Relaxed structures from a DFT study of chain-C6 adsorbed on Al/Co-terminated CoAl(110)

They can include metastable forms and reference structures, such as a clean host or a free molecule. Learned potentials proposed many of the starting structures, and made any amorphous part.

A slab (Al32C6Co32), relaxed in rev-vdW-DF2 with the first 32 atoms held:
70
Lattice="9.8332 0 0 -3.2777 9.2708 0 0 0 22.5" pbc="T T F"
Al 0 0 6
Co 2.458 0 6
Al 4.917 0 6
Co 7.375 0 6
Co -0.819 2.318 6
Al 1.639 2.318 6
Co 4.097 2.318 6
Al 6.555 2.318 6
Al -1.639 4.635 6
Co 0.819 4.635 6
Al 3.278 4.635 6
Co 5.736 4.635 6
Co -2.458 6.953 6
Al 0 6.953 6
Co 2.458 6.953 6
Al 4.917 6.953 6
Co 0.819 1.159 8.007
Al 3.278 1.159 8.007
Co 5.736 1.159 8.007
Al 8.194 1.159 8.007
Al 0 3.477 8.007
Co 2.458 3.477 8.007
Al 4.917 3.477 8.007
Co 7.375 3.477 8.007
Co -0.819 5.794 8.007
Al 1.639 5.794 8.007
Co 4.097 5.794 8.007
Al 6.555 5.794 8.007
Al -1.639 8.112 8.007
Co 0.819 8.112 8.007
Al 3.278 8.112 8.007
Co 5.736 8.112 8.007
Al 0 0 10.006
Al 4.917 0 10.007
Co 7.365 0.016 10.002
Al 1.637 2.319 10
Co 4.116 2.314 10.003
Al 6.558 2.321 10.011
Co 8.998 2.332 10.015
Co 0.801 4.645 10.015
Al 3.278 4.635 10.006
Co 5.755 4.625 10.016
Co -2.442 6.938 10.016
Al -0.002 6.949 10.011
Co 2.44 6.957 10.002
Al 4.919 6.951 10
Co -0.809 9.255 10.002
Al -1.639 4.635 10.067
Co 0.831 1.172 11.921
Co 2.45 3.461 11.921
Co 4.108 5.807 11.921
Co 5.727 8.097 11.921
Co 5.735 1.153 12.003
Co 0.824 8.114 12.002
Al 8.271 1.119 12.128
Al 3.247 1.181 12.089
Co 7.302 3.37 12.074
Al -0.004 3.48 12.142
Al 4.855 3.534 12.129
Al 1.702 5.735 12.128
Al 6.562 5.79 12.141
Co -0.744 5.899 12.074
Al 3.311 8.088 12.09
Al -1.713 8.151 12.129
C 6.573 2.35 13.401
C -0.025 6.926 13.401
C 5.925 1.439 14.103
C 0.619 7.841 14.103
C 5.275 0.525 14.807
C 1.263 8.757 14.808

A slab (Al32C6Co32), relaxed in rev-vdW-DF2 with the first 32 atoms held:
70
Lattice="9.8332 0 0 -3.2777 9.2708 0 0 0 22.5" pbc="T T F"
Al 0 0 6
Co 2.458 0 6
Al 4.917 0 6
Co 7.375 0 6
Co -0.819 2.318 6
Al 1.639 2.318 6
Co 4.097 2.318 6
Al 6.555 2.318 6
Al -1.639 4.635 6
Co 0.819 4.635 6
Al 3.278 4.635 6
Co 5.736 4.635 6
Co -2.458 6.953 6
Al 0 6.953 6
Co 2.458 6.953 6
Al 4.917 6.953 6
Co 0.819 1.159 8.007
Al 3.278 1.159 8.007
Co 5.736 1.159 8.007
Al 8.194 1.159 8.007
Al 0 3.477 8.007
Co 2.458 3.477 8.007
Al 4.917 3.477 8.007
Co 7.375 3.477 8.007
Co -0.819 5.794 8.007
Al 1.639 5.794 8.007
Co 4.097 5.794 8.007
Al 6.555 5.794 8.007
Al -1.639 8.112 8.007
Co 0.819 8.112 8.007
Al 3.278 8.112 8.007
Co 5.736 8.112 8.007
Co 7.364 0.012 10.015
Al 1.637 2.319 9.994
Co 4.123 2.31 10.024
Al 6.555 2.306 10.018
Co 9.004 2.331 10.009
Al -1.634 4.631 10.009
Co 0.803 4.641 10.009
Al 3.279 4.633 9.993
Co 5.757 4.617 10.009
Co -2.434 6.939 10.009
Al 4.927 6.946 9.995
Al 0.011 6.957 10.018
Co 2.443 6.959 10.015
Co -0.803 9.25 10.024
Al -3.275 9.27 9.993
Al 1.644 9.267 10.044
Co 0.85 1.137 11.911
Co 2.489 3.455 11.911
Co 4.128 5.772 11.912
Co 5.768 8.09 11.911
Co 7.393 3.407 12.008
Co -0.748 5.8 12.007
Co 5.808 1.041 12.106
Al 8.303 1.115 12.115
Al 3.227 1.195 12.058
Al 0.053 3.439 12.136
Al 4.891 3.535 12.128
Al 1.716 5.706 12.115
Al 6.561 5.79 12.104
Al 3.395 8.029 12.089
Al -1.702 8.117 12.126
Co 0.953 8.083 12.106
C 6.535 2.671 13.396
C -0.34 6.854 13.396
C 4.974 0.762 13.967
C 5.736 1.846 14.035
C 0.171 7.882 14.036
C 0.939 8.961 13.97

A slab (Al32C6Co32), relaxed in rev-vdW-DF2 with the first 32 atoms held:
70
Lattice="9.8332 0 0 -3.2777 9.2708 0 0 0 22.5" pbc="T T F"
Al 0 0 6
Co 2.458 0 6
Al 4.917 0 6
Co 7.375 0 6
Co -0.819 2.318 6
Al 1.639 2.318 6
Co 4.097 2.318 6
Al 6.555 2.318 6
Al -1.639 4.635 6
Co 0.819 4.635 6
Al 3.278 4.635 6
Co 5.736 4.635 6
Co -2.458 6.953 6
Al 0 6.953 6
Co 2.458 6.953 6
Al 4.917 6.953 6
Co 0.819 1.159 8.007
Al 3.278 1.159 8.007
Co 5.736 1.159 8.007
Al 8.194 1.159 8.007
Al 0 3.477 8.007
Co 2.458 3.477 8.007
Al 4.917 3.477 8.007
Co 7.375 3.477 8.007
Co -0.819 5.794 8.007
Al 1.639 5.794 8.007
Co 4.097 5.794 8.007
Al 6.555 5.794 8.007
Al -1.639 8.112 8.007
Co 0.819 8.112 8.007
Al 3.278 8.112 8.007
Co 5.736 8.112 8.007
Al 0.008 0.003 10.016
Al 4.915 0 10.034
Co -0.82 2.323 10.018
Al 1.649 2.316 10.003
Co 4.12 2.315 10.017
Al 6.566 2.316 10.015
Al -1.611 4.63 10.001
Al 3.256 4.64 10.013
Co 5.7 4.601 9.973
Co 0.807 4.655 10.025
Al 0.001 6.947 10.042
Co 2.463 6.946 10.032
Co -2.449 6.965 9.969
Al 4.902 6.972 9.988
Co -0.811 9.267 9.995
Co 4.098 9.268 10.052
Al 6.529 5.716 11.77
Co 0.868 1.148 11.938
Co 2.455 3.465 11.924
Co 7.568 3.418 12.026
Co 4.117 5.883 12.032
Co 0.81 8.108 11.962
Al 8.292 1.102 12.127
Al 3.296 1.164 12.127
Co 5.833 1.227 12.066
Al 0.105 3.438 12.131
Al 4.809 3.516 12.123
Co -0.853 5.786 12.087
Al -1.631 8.114 12.106
Co 5.747 8.097 12.056
Al 3.229 8.155 12.149
Al 1.639 5.789 12.158
C 5.207 6.609 13.28
C 6.211 2.436 13.376
C 7.637 6.003 13.53
C 7.504 4.635 13.649
C 6.494 6.91 13.573
C 6.689 3.565 13.866

A slab (Al32C6Co32), relaxed in rev-vdW-DF2 with the first 32 atoms held:
70
Lattice="9.8332 0 0 -3.2777 9.2708 0 0 0 22.5" pbc="T T F"
Al 0 0 6
Co 2.458 0 6
Al 4.917 0 6
Co 7.375 0 6
Co -0.819 2.318 6
Al 1.639 2.318 6
Co 4.097 2.318 6
Al 6.555 2.318 6
Al -1.639 4.635 6
Co 0.819 4.635 6
Al 3.278 4.635 6
Co 5.736 4.635 6
Co -2.458 6.953 6
Al 0 6.953 6
Co 2.458 6.953 6
Al 4.917 6.953 6
Co 0.819 1.159 8.007
Al 3.278 1.159 8.007
Co 5.736 1.159 8.007
Al 8.194 1.159 8.007
Al 0 3.477 8.007
Co 2.458 3.477 8.007
Al 4.917 3.477 8.007
Co 7.375 3.477 8.007
Co -0.819 5.794 8.007
Al 1.639 5.794 8.007
Co 4.097 5.794 8.007
Al 6.555 5.794 8.007
Al -1.639 8.112 8.007
Co 0.819 8.112 8.007
Al 3.278 8.112 8.007
Co 5.736 8.112 8.007
Co 2.446 0.003 9.994
Al 4.894 -0.001 10.017
Al 1.639 2.316 10.001
Co 4.106 2.313 10.002
Al 6.564 2.319 9.988
Co 9.005 2.317 10.012
Al -1.612 4.628 10.014
Co 0.833 4.633 9.991
Co 5.746 4.627 10.024
Al 3.278 4.651 10.032
Co -2.455 6.956 9.999
Al 0.005 6.951 9.976
Co 2.471 6.962 10.031
Al 4.92 6.957 10.011
Co 4.079 9.26 10.045
Al 6.551 9.259 10.038
Co 0.845 1.182 11.946
Co 2.435 3.446 11.938
Co -0.743 5.833 11.91
Co 0.733 8.066 11.911
Co 5.795 1.253 11.991
Co 7.423 3.404 12.031
Al 6.701 5.74 12.038
Co 4.217 5.869 12.024
Al 3.293 1.142 12.13
Al 8.267 1.077 12.096
Al 0.019 3.49 12.13
Al 4.819 3.498 12.07
Al 1.691 5.783 12.135
Co 5.721 7.981 12.055
Al -1.663 8.122 12.15
Al 3.073 8.227 12.188
C 6.344 2.294 13.349
C 4.312 7.447 13.387
C 5.314 6.625 13.69
C 6.717 3.414 13.948
C 5.941 5.718 14.499
C 6.459 4.573 14.576
